Relaxed structures from a DFT study of an O vacancy near the interface of amorphous Al2O3 on amorphous SiO2

They can include metastable forms and reference structures, such as a clean host or a free molecule. Learned potentials proposed many of the starting structures, and made any amorphous part.

A reaction's end (Al52HO147Si35, charge +1), relaxed in r2SCAN:
235
Lattice="11 0 0 0 11 0 0 0 24.3453" pbc="T T T"
Al 2.378 8.386 0.02
Al 5.359 0.989 0.112
Al 2.485 2.883 0.111
O 2.863 6.319 0.175
Si 7.129 7.401 0.244
O 4.181 8.69 0.332
O 1.03 1.933 0.377
Si 8.914 5.148 0.441
O 4.054 2.126 0.491
Al 6.001 4.79 0.561
O 2.364 10.279 0.583
Al 0.86 0.193 0.751
Al 10.512 2.803 0.863
O 9.442 1.527 1.203
O 7.655 4.343 1.15
O 6.058 6.523 1.156
Al 9.861 7.744 1.216
O 8.098 8.293 1.247
Al 3.823 10.003 1.576
O 5.145 0.16 1.716
O 2.607 3.675 1.748
O 9.563 6.032 1.686
O 1.831 7.962 1.662
Al 2.366 6.287 1.909
O 5.424 4.065 2.039
Al 4.149 2.923 2.156
O 10.9 3.558 2.417
O 0.614 10.819 2.505
Al 8.486 1.266 2.577
O 10.514 8.488 2.612
Al 7.426 9.07 2.821
O 7.5 10.817 2.809
Al 5.41 6.747 2.884
Al 1.258 9.142 2.864
Al 7.115 4.094 2.99
O 1.206 5.537 3.019
O 5.83 8.419 2.971
O 7.058 2.252 3.108
Al 10.299 5.14 3.065
O 3.059 9.806 3.148
Al 1.5 3.664 3.183
O 3.666 6.421 3.151
Al 5.903 0.827 3.252
O 4.363 1.927 3.596
O 8.731 4.392 3.711
Al 0.279 0.802 3.914
O 6.315 5.566 3.886
O 9.598 1.381 3.976
O 1.544 1.995 3.969
O 8.411 8.382 4.102
Al 10.199 7.967 4.333
O 2.769 4.012 4.394
O 10.2 6.235 4.459
O 0.975 8.513 4.52
O 5.507 10.745 4.639
Al 2.948 5.716 4.724
Al 3.828 10.206 4.665
Al 3.116 2.274 4.951
Al 9.397 2.423 5.39
Al 9.118 5.143 5.424
O 10.71 3.597 5.457
O 0.188 10.837 5.455
O 2.941 0.454 5.568
O 3.522 8.743 5.627
O 4.347 5.642 5.749
Al 6.16 5.87 5.705
Al 7.784 8.131 5.751
O 7.913 6.341 5.918
Al 1.854 8.269 5.984
O 8.295 3.614 6.056
O 1.935 6.534 6.186
O 6.028 7.667 6.154
O 9.866 8.36 6.24
O 7.929 9.947 6.151
Al 6.441 10.93 6.175
Al 9.633 10.445 6.442
O 6.487 1.579 6.463
Al 1.551 0.087 6.576
O 3.482 2.884 6.629
O 9.495 1.255 6.708
Al 4.664 8.439 6.918
O 6.048 4.501 6.97
Al 7.034 3.049 7.071
Al 10.898 4.02 7.134
O 10.031 5.532 7.075
Al 4.295 4.478 7.166
O 5.537 9.932 7.255
O 1.618 9.457 7.374
O 1.535 4.212 7.638
Al 10.119 7.186 7.584
O 1.221 1.406 7.68
Al 1.928 5.899 7.976
Al 2.482 2.749 8.182
O 10.02 10.481 8.201
Al 10.464 1.322 8.327
O 3.683 5.867 8.258
O 10.055 3.111 8.413
O 3.915 8.702 8.54
O 0.605 7.015 8.576
O 9.045 7.922 8.848
O 7.295 3.009 8.861
O 4.162 3.515 8.896
Al 5.671 9.597 8.984
Al 2.34 9.27 9.056
Al 8.813 4.057 9.348
Al 8.912 9.665 9.296
O 7.307 10.331 9.339
Al 7.135 6.225 9.644
O 5.071 0.157 9.691
Al 5.764 3.445 9.659
O 6.136 7.932 9.666
H 9.451 7.571 9.758
O 1.925 2.65 9.89
O 1.901 5.372 9.909
Al 3.859 5.305 10.029
O 2.4 10.753 10.021
O 5.706 5.155 10.05
O 10.845 1.028 10.18
Al 6.694 0.647 10.497
Al 0.715 6.663 10.466
O 1.901 8.088 10.485
Al 1.577 1.202 10.817
O 9.865 4.182 10.825
O 8.305 1.232 10.945
O 9.527 9.885 10.893
O 10.1 7.218 10.981
O 5.869 2.4 11.085
Al 1.573 3.971 11.114
Al 4.051 10.812 11.063
Si 9.673 0.44 11.224
O 4.127 6.72 11.242
O 7.503 6.842 11.321
Al 5.765 7.676 11.426
O 4.097 9.12 11.524
O 3.327 4.119 11.602
Si 3.064 7.906 11.644
O 5.88 10.934 11.954
O 3.044 0.823 12.109
O 7.636 3.967 12.094
O 1.007 5.546 12.109
Si 8.919 7.1 12.129
O 1.01 2.525 12.189
Si 9.197 4.308 12.304
Si 6.415 3.047 12.525
O 10.286 0.703 12.702
O 9.268 5.771 12.965
O 2.308 7.604 13.027
O 6.023 8.155 13.055
Si 3.714 4.008 13.195
O 5.329 4.037 13.213
O 8.659 8.302 13.168
Si 10.859 2.099 13.307
O 9.805 3.292 13.375
Si 6.178 0.32 13.509
O 6.797 1.827 13.509
Si 1.672 6.158 13.492
Si 3.301 1.033 13.735
O 3.268 2.633 13.94
O 2.903 5.193 13.949
Si 7.256 8.636 13.957
O 4.709 0.392 14.184
O 7.166 10.26 14.19
O 2.175 0.207 14.519
O 0.584 6.388 14.631
O 0.262 1.841 14.834
O 7.251 7.902 15.379
Si 1.078 0.683 15.62
Si 10.966 6.546 16.126
O 0.178 10.46 16.112
O 9.758 5.5 16.397
O 10.391 8.041 16.36
O 1.839 1.316 16.864
Si 6.916 7.911 16.956
O 1.167 6.264 17.154
O 5.434 7.317 17.207
Si 10.699 9.379 17.221
O 7.057 9.476 17.45
O 8.201 1.215 17.644
O 1.708 3.75 17.665
O 7.822 6.775 17.663
Si 8.864 5.551 17.766
O 3.239 8.348 17.891
O 8.23 4.043 17.963
O 9.456 9.964 18.049
Si 1.878 2.24 18.171
Si 1.888 5.264 18.187
O 3.447 5.704 18.168
Si 8 10.632 18.154
Si 4.242 7.124 18.254
O 0.762 9.023 18.365
Si 8.041 2.556 18.619
O 3.311 2.037 18.896
O 9.826 6.061 18.965
Si 2.238 9.017 18.963
O 0.757 1.735 19.25
O 6.547 2.328 19.241
O 2.659 10.529 19.245
O 7.371 10.842 19.645
O 1.193 5.311 19.659
O 4.721 7.239 19.815
Si 3.359 0.793 19.94
O 9.078 2.46 19.883
O 4.87 0.416 20.219
Si 6.36 1.006 20.186
Si 10.743 5.754 20.263
O 2.35 8.123 20.311
Si 0.816 1.37 20.849
Si 3.668 7.508 21.031
O 9.835 4.703 21.076
O 2.406 1.197 21.216
O 10.992 0.066 21.305
Si 9.62 3.145 21.263
O 0.019 6.872 21.357
O 6.603 1.43 21.697
O 0.087 2.563 21.654
O 3.36 6.188 21.899
O 4.317 8.61 22.021
O 9.874 8.962 22.154
O 8.573 2.887 22.467
Si 10.085 10.505 22.547
Si 0.005 7.879 22.604
O 8.675 0.271 22.704
Si 7.72 1.561 22.841
O 1.511 8.387 22.9
O 2.489 4.046 23.223
Si 3.425 5.346 23.277
Si 5.058 9.134 23.325
O 5.138 10.707 23.35
O 6.473 8.353 23.504
O 4.957 4.896 23.579
O 8.027 6.223 23.895
O 10.512 7.329 24.048
O 10.789 10.492 23.988
O 6.888 1.743 24.215
O 10.027 4.176 24.243

A reaction's end (Al52HO147Si35, charge +1), relaxed in HSE06:
235
Lattice="11 0 0 0 11 0 0 0 24.3453" pbc="T T T"
Al 2.382 8.43 0.022
Al 5.374 1.017 0.107
Al 2.5 2.9 0.121
O 2.889 6.339 0.199
Si 7.132 7.423 0.265
O 4.179 8.736 0.344
O 1.034 1.968 0.378
O 4.067 2.142 0.499
Si 8.912 5.17 0.467
Al 6.015 4.821 0.594
O 2.351 10.316 0.585
Al 0.842 0.232 0.751
Al 10.522 2.83 0.889
O 9.484 1.535 1.245
O 7.661 4.371 1.191
O 6.067 6.554 1.189
Al 9.869 7.758 1.215
O 8.112 8.316 1.251
Al 3.818 10.066 1.563
O 5.162 0.199 1.721
O 9.564 6.053 1.708
O 1.866 8.011 1.669
O 2.626 3.674 1.757
Al 2.39 6.341 1.921
O 5.439 4.077 2.059
Al 4.167 2.935 2.165
O 10.916 3.58 2.446
O 0.632 10.877 2.514
Al 8.515 1.292 2.611
O 10.543 8.514 2.59
Al 7.458 9.102 2.822
O 7.521 10.847 2.811
Al 5.435 6.782 2.914
Al 1.28 9.201 2.85
Al 7.123 4.118 3.022
O 1.22 5.565 2.989
O 5.875 8.442 3.018
O 7.083 2.276 3.132
Al 10.304 5.158 3.08
Al 1.536 3.718 3.179
O 3.688 6.471 3.169
O 3.087 9.886 3.15
Al 5.93 0.862 3.252
O 4.379 1.965 3.617
O 8.741 4.409 3.75
Al 0.305 0.866 3.922
O 6.296 5.572 3.918
O 9.617 1.418 4.012
O 1.554 2.073 4.018
O 8.455 8.402 4.08
Al 10.24 7.969 4.306
O 2.818 4.075 4.387
O 10.239 6.235 4.486
O 1.009 8.54 4.482
Al 3.006 5.768 4.734
Al 3.876 10.291 4.658
O 5.56 10.829 4.674
Al 3.132 2.357 4.984
O 0.264 10.863 5.434
Al 9.396 2.416 5.456
Al 9.145 5.135 5.46
O 3.012 0.546 5.576
O 10.669 3.617 5.608
O 3.552 8.815 5.603
Al 6.174 5.899 5.734
Al 7.791 8.159 5.712
O 4.345 5.749 5.836
O 7.937 6.373 5.872
Al 1.879 8.337 5.949
O 8.291 3.61 6.126
O 1.937 6.586 6.112
O 7.965 9.962 6.124
O 6.062 7.701 6.165
O 9.941 8.406 6.172
Al 6.503 10.985 6.218
Al 9.695 10.386 6.399
Al 1.62 0.149 6.545
O 9.555 1.185 6.702
O 6.558 1.597 6.667
O 3.405 3.014 6.693
Al 4.699 8.506 6.887
O 6.01 4.52 6.961
Al 7.028 3.129 7.182
O 9.955 5.551 7.16
Al 10.725 4.003 7.316
Al 4.279 4.554 7.256
O 1.68 9.528 7.334
O 5.575 9.972 7.251
Al 10.042 7.238 7.535
O 1.27 1.415 7.702
O 1.375 4.261 7.782
Al 1.835 5.95 7.82
O 10.06 10.396 8.181
Al 10.55 1.178 8.284
Al 2.428 2.842 8.251
O 3.508 5.867 8.338
O 0.583 7.102 8.447
O 9.997 2.892 8.524
H 7.547 5.664 8.475
O 3.955 8.754 8.511
O 8.805 7.994 8.594
O 7.227 3.205 8.995
O 4.179 3.615 8.979
Al 2.401 9.392 9.008
Al 5.64 9.641 8.992
Al 8.843 9.659 9.222
Al 7.537 6.966 9.304
O 7.275 10.436 9.29
O 5.006 0.16 9.702
O 6.149 8.016 9.678
Al 8.811 3.048 9.816
Al 5.723 3.673 9.858
O 1.868 2.736 9.952
O 2.429 10.859 9.978
O 10.888 0.928 10.168
Al 3.657 5.37 10.153
O 1.73 5.476 10.194
Al 0.706 6.924 10.253
Al 6.605 0.702 10.441
O 5.526 5.297 10.44
O 1.883 8.271 10.352
O 8.397 1.425 10.608
Al 1.604 1.24 10.835
O 9.679 4.058 10.926
O 9.334 9.929 10.854
O 7.75 6.725 11.043
Si 9.657 0.441 11.149
O 5.915 2.421 11.13
O 3.963 6.903 11.136
O 10.283 7.276 11.099
Al 4.003 10.833 11.111
Al 5.819 6.984 11.238
Al 1.49 3.962 11.289
O 3.283 4.147 11.701
Si 2.914 8.02 11.662
O 3.691 9.35 11.929
O 5.865 10.933 11.896
O 3.075 1.001 12.062
Si 9.006 7.097 12.053
O 0.884 2.339 12.202
O 7.571 3.963 12.296
Si 9.147 4.314 12.445
Si 6.393 2.968 12.65
O 0.86 4.961 12.595
O 9.976 0.733 12.682
O 1.955 7.385 12.773
O 6.005 7.722 12.809
O 9.233 5.804 12.991
O 8.548 8.268 13.06
Si 10.726 2.03 13.337
Si 3.655 4.029 13.301
O 5.262 3.856 13.364
Si 6.098 0.231 13.476
O 6.869 1.675 13.495
O 9.744 3.273 13.494
Si 1.593 5.992 13.569
Si 3.223 1.107 13.704
Si 7.084 8.393 13.791
O 3.07 2.686 14.012
O 3.02 5.314 14.047
O 4.653 0.51 14.133
O 6.871 9.996 14.102
O 2.127 0.196 14.437
O 0.104 1.659 14.839
O 0.626 6.421 14.755
O 7.085 7.719 15.252
Si 1.06 0.603 15.595
Si 10.964 6.52 16.209
O 0.278 10.337 16.155
O 9.783 5.434 16.433
O 10.331 7.988 16.456
O 1.829 1.333 16.779
Si 6.875 7.837 16.848
O 5.397 7.296 17.215
O 1.146 6.265 17.26
Si 10.693 9.328 17.277
O 7.105 9.412 17.292
O 8.152 1.183 17.585
O 7.787 6.718 17.571
O 1.7 3.737 17.682
Si 8.831 5.51 17.753
O 8.184 4.008 17.933
O 3.2 8.3 17.91
O 9.454 9.989 18.044
Si 1.868 2.208 18.116
Si 7.967 10.588 18.065
Si 1.868 5.234 18.248
O 3.428 5.675 18.253
Si 4.224 7.097 18.277
O 0.719 8.971 18.454
Si 8.008 2.517 18.57
O 3.3 1.991 18.835
O 9.75 6.044 18.98
Si 2.218 8.979 18.987
O 0.751 1.667 19.182
O 6.523 2.284 19.207
O 2.649 10.494 19.217
O 7.285 10.768 19.534
O 1.127 5.253 19.695
O 9.057 2.434 19.825
O 4.732 7.245 19.826
Si 3.335 0.769 19.898
Si 6.337 0.953 20.131
O 4.838 0.404 20.217
Si 10.68 5.734 20.269
O 2.366 8.115 20.349
Si 0.8 1.362 20.791
Si 3.695 7.511 21.049
O 9.752 4.692 21.07
O 2.384 1.188 21.165
Si 9.6 3.122 21.201
O 10.966 0.088 21.305
O 10.985 6.84 21.37
O 0.095 2.594 21.546
O 6.641 1.348 21.638
O 3.399 6.197 21.925
O 4.334 8.619 22.039
O 9.897 8.956 22.152
O 8.601 2.819 22.428
Si 10.091 10.496 22.548
Si 0.001 7.856 22.606
O 8.664 0.215 22.734
Si 7.725 1.516 22.8
O 1.503 8.363 22.918
O 2.512 4.069 23.244
Si 3.449 5.366 23.304
Si 5.064 9.157 23.337
O 5.13 10.727 23.364
O 6.473 8.376 23.533
O 4.978 4.914 23.613
O 8.011 6.231 23.922
O 10.495 7.316 24.049
O 10.804 10.502 23.982
O 6.895 1.751 24.165
O 10.003 4.183 24.267

A reaction's end (Al52HO147Si35, charge +1), relaxed in HSE06:
235
Lattice="11 0 0 0 11 0 0 0 24.3453" pbc="T T T"
Al 2.367 8.428 0.03
Al 5.359 1.02 0.109
Al 2.484 2.902 0.135
O 2.877 6.337 0.206
Si 7.117 7.421 0.26
O 4.165 8.735 0.35
O 1.02 1.964 0.38
O 4.056 2.149 0.504
Si 8.894 5.167 0.453
Al 5.995 4.818 0.592
O 2.336 10.31 0.601
Al 0.828 0.231 0.763
Al 10.505 2.825 0.882
O 9.466 1.531 1.243
O 7.642 4.369 1.178
O 6.053 6.55 1.184
Al 9.854 7.762 1.208
O 8.095 8.314 1.247
Al 3.81 10.059 1.575
O 5.145 0.206 1.725
O 9.554 6.052 1.686
O 1.857 8.006 1.68
O 2.614 3.671 1.775
Al 2.379 6.334 1.927
O 5.424 4.084 2.068
Al 4.156 2.933 2.172
O 10.904 3.577 2.434
O 0.61 10.878 2.525
Al 8.498 1.286 2.608
O 10.529 8.521 2.583
Al 7.432 9.101 2.817
Al 1.266 9.206 2.85
O 7.498 10.846 2.811
Al 5.426 6.785 2.91
Al 7.111 4.12 3.011
O 1.206 5.559 2.99
O 5.843 8.453 2.985
O 7.069 2.277 3.125
Al 10.3 5.162 3.057
Al 1.512 3.706 3.196
O 3.681 6.459 3.175
O 3.066 9.892 3.159
Al 5.915 0.861 3.258
O 4.369 1.966 3.628
O 8.727 4.423 3.723
Al 0.287 0.866 3.936
O 6.307 5.59 3.919
O 9.59 1.401 4.017
O 1.557 2.053 4.005
O 8.425 8.395 4.073
Al 10.217 7.993 4.3
O 2.779 4.068 4.421
O 10.208 6.259 4.443
O 0.985 8.572 4.493
Al 3.006 5.761 4.739
Al 3.844 10.311 4.667
O 5.531 10.825 4.676
Al 3.124 2.347 4.996
Al 9.373 2.429 5.44
Al 9.124 5.161 5.417
O 10.695 3.585 5.486
O 0.221 10.893 5.468
O 2.969 0.543 5.602
O 3.555 8.83 5.61
Al 6.175 5.914 5.733
Al 7.808 8.18 5.726
O 4.354 5.71 5.828
O 7.94 6.385 5.939
Al 1.883 8.362 5.944
O 8.278 3.643 6.085
O 1.961 6.613 6.104
O 6.056 7.715 6.118
O 7.958 9.995 6.1
O 9.902 8.409 6.169
Al 6.484 10.994 6.212
Al 9.661 10.455 6.43
Al 1.569 0.17 6.59
O 6.516 1.625 6.592
O 9.496 1.255 6.744
O 3.463 2.976 6.706
Al 4.715 8.518 6.878
O 6.049 4.579 7.021
O 10.063 5.55 7.025
Al 7.027 3.127 7.155
Al 10.862 4.012 7.159
Al 4.302 4.546 7.263
O 5.615 9.957 7.276
O 1.705 9.532 7.351
Al 10.073 7.213 7.495
O 1.209 1.471 7.703
O 1.478 4.278 7.703
Al 1.885 5.972 7.809
Al 2.441 2.825 8.241
O 10.037 10.434 8.18
O 3.547 5.873 8.341
Al 10.452 1.306 8.355
O 10.028 3.111 8.438
O 0.597 7.075 8.438
O 4.019 8.702 8.539
O 8.861 7.877 8.627
O 7.272 3.194 8.948
O 4.2 3.63 8.998
Al 2.456 9.388 9.009
Al 5.738 9.532 9.005
Al 8.93 9.562 9.249
Al 7.734 6.624 9.299
Al 8.832 4.1 9.363
O 7.341 10.274 9.353
O 6.324 7.81 9.629
O 5.092 0.054 9.719
Al 5.778 3.625 9.833
O 1.894 2.721 9.938
O 2.466 10.863 9.958
Al 3.676 5.297 10.13
O 10.846 0.971 10.164
O 1.736 5.446 10.184
Al 0.713 6.891 10.236
O 1.876 8.255 10.327
O 5.59 5.269 10.446
Al 6.695 0.587 10.503
Al 1.589 1.217 10.81
O 9.559 9.786 10.831
O 8.315 1.15 10.911
O 9.767 4.144 10.888
O 5.939 2.419 11.124
O 3.949 6.87 11.088
Al 4.049 10.82 11.116
Si 9.674 0.337 11.185
Al 5.748 7.011 11.163
O 10.307 7.186 11.159
Al 1.5 3.932 11.283
O 7.776 6.5 11.261
H 7.571 5.566 11.545
Si 2.903 7.995 11.628
O 3.306 4.139 11.681
O 3.707 9.307 11.882
O 5.817 10.938 11.947
O 3.1 0.964 12.073
O 0.937 2.323 12.19
Si 9.152 7.021 12.231
O 7.62 4.046 12.252
Si 9.255 4.225 12.414
Si 6.447 2.989 12.6
O 0.888 4.911 12.62
O 10.216 0.533 12.694
O 1.959 7.348 12.742
O 6.042 7.8 12.7
O 9.333 5.688 13.1
O 8.59 8.209 13.126
Si 10.8 1.913 13.311
O 5.324 3.906 13.311
Si 3.712 4.027 13.274
O 9.714 3.081 13.4
Si 6.128 0.273 13.499
O 6.888 1.724 13.504
Si 1.632 5.96 13.567
Si 3.272 1.1 13.708
Si 7.076 8.422 13.763
O 3.144 2.687 13.994
O 3.073 5.312 14.025
O 6.947 10.029 14.071
O 4.696 0.518 14.193
O 2.179 0.198 14.459
O 0.168 1.673 14.846
O 0.672 6.412 14.753
O 6.984 7.723 15.207
Si 1.103 0.602 15.605
O 0.309 10.334 16.147
Si 10.994 6.513 16.201
O 9.817 5.421 16.419
O 10.355 7.983 16.427
O 1.856 1.323 16.804
Si 6.858 7.834 16.818
O 5.399 7.288 17.24
O 7.11 9.407 17.25
O 1.166 6.269 17.263
Si 10.707 9.323 17.256
O 7.803 6.712 17.489
O 8.156 1.18 17.561
O 1.713 3.738 17.687
Si 8.84 5.505 17.721
O 8.188 4.005 17.907
O 3.208 8.31 17.924
O 9.456 9.982 18.006
Si 7.97 10.582 18.032
Si 1.88 2.212 18.13
Si 1.872 5.235 18.258
O 3.429 5.679 18.28
Si 4.224 7.102 18.299
O 0.717 8.964 18.447
Si 8.01 2.512 18.548
O 3.309 1.997 18.856
O 9.735 6.054 18.96
Si 2.212 8.982 18.994
O 0.759 1.677 19.193
O 6.527 2.272 19.187
O 2.63 10.498 19.239
O 7.282 10.753 19.498
O 1.107 5.253 19.692
O 9.059 2.432 19.805
O 4.729 7.253 19.848
Si 3.335 0.768 19.912
Si 6.339 0.937 20.107
O 4.84 0.386 20.203
Si 10.659 5.741 20.256
O 2.351 8.108 20.35
Si 0.804 1.375 20.802
O 9.726 4.696 21.048
Si 3.677 7.511 21.061
O 2.389 1.198 21.18
Si 9.588 3.125 21.184
O 10.972 0.102 21.32
O 10.964 6.843 21.361
O 0.084 2.609 21.543
O 6.646 1.321 21.615
O 3.381 6.194 21.931
O 4.307 8.623 22.049
O 9.896 8.967 22.14
O 8.581 2.822 22.404
Si 10.99 7.859 22.599
Si 10.091 10.502 22.554
O 8.666 0.223 22.743
Si 7.714 1.515 22.787
O 1.494 8.354 22.92
O 2.489 4.07 23.256
Si 3.43 5.363 23.31
Si 5.046 9.159 23.343
O 5.112 10.729 23.368
O 6.456 8.377 23.531
O 4.958 4.907 23.612
O 7.994 6.232 23.911
O 10.476 7.324 24.04
O 10.798 10.492 23.992
O 6.875 1.758 24.145
O 9.981 4.173 24.254
